Relaxed surfaces of Sc13S32Ti6Rb (P-1)

Miller indices refer to the conventional cell with roughly a = 6.2 Å, b = 7.2 Å, c = 26.3 Å, alpha = 90.0°, beta = 99.0°, gamma = 90.0°. A slab's termination, or an adsorbate's site, needn't be the most stable one. Unless it was free, the lattice is the bulk crystal's, which may come from another functional.

A (12-4) slab (4 Rb, 128 S, 52 Sc and 24 Ti atoms), relaxed in r2SCAN+rVV10 with the first 78 atoms held:
208
Lattice="14.3763 0 0 -3.9497 27.9292 0 0 0 27.0802" pbc="T T F"
Ti 10.823 10.637 11.584
Sc -0.078 10.662 11.594
Sc 3.522 10.66 11.639
Ti 7.172 10.725 11.617
S -0.19 27.167 11.667
S 3.226 27.281 11.697
S 6.816 27.321 11.717
S 10.442 27.298 11.745
S 8.949 12.236 11.966
S 12.392 12.32 12.029
Sc 8.989 1.165 12.104
S 5.391 12.318 12.126
S 1.72 12.4 12.138
Rb -0.174 15.13 12.104
S -2.067 17.86 12.069
S 8.639 17.942 12.081
S 1.637 17.94 12.178
S 5.081 18.024 12.241
S 7.213 2.939 12.49
S 3.587 2.962 12.462
S 10.803 2.979 12.51
S -0.157 3.093 12.54
Ti 6.857 19.535 12.59
Sc -0.27 19.598 12.613
Ti 3.206 19.623 12.623
Sc 10.507 19.6 12.568
Sc 1.751 4.704 12.866
Sc 5.372 4.716 12.908
Sc 8.991 4.74 12.949
Ti 12.558 4.722 12.902
S 5.16 21.303 12.926
S 8.608 21.321 12.974
S -2.082 21.38 13.009
S 1.622 21.285 13.061
S 10.898 6.353 13.276
S -0.069 6.462 13.311
S 3.535 6.507 13.324
S 7.147 6.476 13.357
Sc 6.883 23.156 13.384
Sc 1.76 8.27 13.696
S 1.495 24.949 13.723
S 5.107 24.918 13.757
S 8.712 24.963 13.769
S -2.256 25.072 13.804
S 7.02 10.14 14.019
S 10.724 10.045 14.071
S 0.034 10.104 14.106
Sc -0.349 26.685 14.131
S 3.483 10.122 14.155
Sc 3.27 26.71 14.172
Sc 6.891 26.721 14.214
Ti 10.46 26.703 14.179
S 12.749 0.403 14.54
Ti 5.436 11.802 14.457
Sc 8.912 11.827 14.468
Sc 12.511 11.826 14.512
Ti 1.785 11.89 14.49
S 1.788 0.517 14.57
S 9.005 0.534 14.619
S 5.379 0.557 14.59
S 3.562 13.401 14.839
S 7.005 13.485 14.902
S 6.922 19.025 14.942
Sc 3.602 2.331 14.977
S 0.004 13.483 14.999
S 10.71 13.565 15.011
Rb 8.816 16.295 14.977
S 3.252 19.107 14.955
S 10.627 19.106 15.052
S -0.306 19.19 15.114
S 12.577 4.127 15.335
S 1.826 4.105 15.363
S 5.416 4.144 15.383
S 8.832 4.258 15.413
Sc 5.12 20.765 15.441
Ti 1.47 20.7 15.464
Ti -2.181 20.789 15.496
Sc 8.72 20.764 15.486
S 1.387 23.129 7.199
S 8.382 23.283 7.351
S 10.929 8.414 7.74
S 3.305 7.979 8.04
S -0.16 8.304 7.983
S 5.032 22.353 8.039
S -2.211 22.744 7.971
Sc -0.301 24.361 8.306
S 7.155 7.766 8.374
Sc 10.323 24.369 8.415
Ti 6.554 23.83 8.55
Sc 3.203 24.043 8.487
S 5.18 25.71 8.614
S -2.228 26.212 8.674
Sc 8.858 9.474 8.849
Ti 12.541 10.025 8.77
S 3.381 17.112 8.846
S 10.472 17.383 8.846
Sc 5.289 9.345 8.872
Ti 1.872 9.39 8.912
S 1.55 26.084 8.89
S 8.681 26.305 8.876
S 5.169 2.313 9.002
S 7.036 17.094 8.987
S 12.741 1.992 9.066
Sc 12.451 7.125 9.082
S 3.425 11.13 9.131
S 0.028 11.286 9.06
S -0.41 17.027 9.088
S 7.059 11.178 9.192
Sc 0.003 0.016 9.337
S 10.701 11.328 9.252
Rb 5.134 14.356 9.415
S 1.881 1.782 9.551
S 8.947 1.751 9.642
Sc 1.584 18.451 9.726
Ti -2.052 18.372 9.821
Ti 8.613 18.429 9.823
Sc 5.101 18.56 9.785
Sc 10.787 3.275 10.045
Sc 7.112 3.418 10.049
Ti 3.523 3.316 10.148
Sc 0.106 3.413 10.116
S -0.392 20.208 10.079
S 10.511 20.23 10.122
S 1.944 5.095 10.25
S 8.977 5.215 10.279
S 7.046 20.198 10.267
S 3.28 20.266 10.347
Sc -2.144 22.018 10.328
S 12.564 5.134 10.436
S 5.359 5.264 10.439
Sc 7.161 6.973 10.837
S -0.29 23.821 10.792
S 12.457 8.936 10.891
S 6.881 23.732 10.929
S 10.455 23.817 10.856
S 3.119 23.846 10.986
Ti 1.465 25.532 11.053
S 1.699 8.83 11.155
S 8.947 8.951 11.25
Sc 4.993 25.514 11.169
Sc 8.639 25.571 11.216
S 5.43 8.912 11.286
Sc -2.057 25.576 11.262
Sc 10.699 5.849 15.818
S -0.305 22.474 15.83
S 3.212 22.513 15.794
Sc 0.003 5.855 15.864
Sc 3.649 5.911 15.911
S 6.943 22.595 15.925
Ti 7.177 5.893 16.027
S 5.523 7.579 16.094
S 12.564 7.608 16.224
S 1.761 7.693 16.151
S 10.561 22.489 16.189
Sc 1.481 24.452 16.244
S 8.932 7.604 16.288
S 3.283 26.161 16.642
S 10.455 26.291 16.644
S 5.362 11.159 16.733
Sc 10.786 9.407 16.752
S 1.596 11.227 16.813
S -0.335 26.21 16.801
S 6.698 26.331 16.83
Ti 9.069 0.181 16.932
Sc 5.48 0.078 17.031
Sc 12.485 0.083 16.964
Sc 1.805 0.221 17.035
S 9.035 11.217 17.001
S 12.508 11.195 16.958
Sc 3.542 12.865 17.295
Ti 0.029 12.996 17.257
Ti 10.694 13.054 17.26
S 3.644 1.745 17.438
Sc 7.058 12.975 17.355
S 10.711 1.714 17.529
Sc 12.589 3.48 17.743
Rb 3.508 17.069 17.665
S -2.059 20.097 17.828
S 1.584 20.247 17.888
S 5.218 20.295 17.949
S -0.149 1.504 18.014
S 9.052 14.399 17.992
S 8.615 20.139 18.02
Sc 10.568 24.3 17.999
S 7.423 1.183 18.078
S 1.606 14.331 18.093
S -0.039 5.12 18.204
S 7.093 5.341 18.19
S -1.829 14.042 18.235
S 5.262 14.313 18.234
Sc -0.215 21.951 18.232
Ti 6.77 22.036 18.168
Sc 3.353 22.08 18.208
Ti 10.477 21.401 18.31
S 10.87 5.213 18.406
S 3.462 5.716 18.466
Ti 2.088 7.595 18.53
Sc 5.439 7.382 18.593
Sc 12.696 7.056 18.665
S 1.487 23.659 18.706
Sc 8.943 7.065 18.774
S 3.61 9.072 19.041
S 5.338 23.446 19.041
S 10.853 8.681 19.11
S 8.802 23.121 19.097
S -2.287 23.011 19.34
S 0.26 8.142 19.729
S 7.255 8.297 19.881
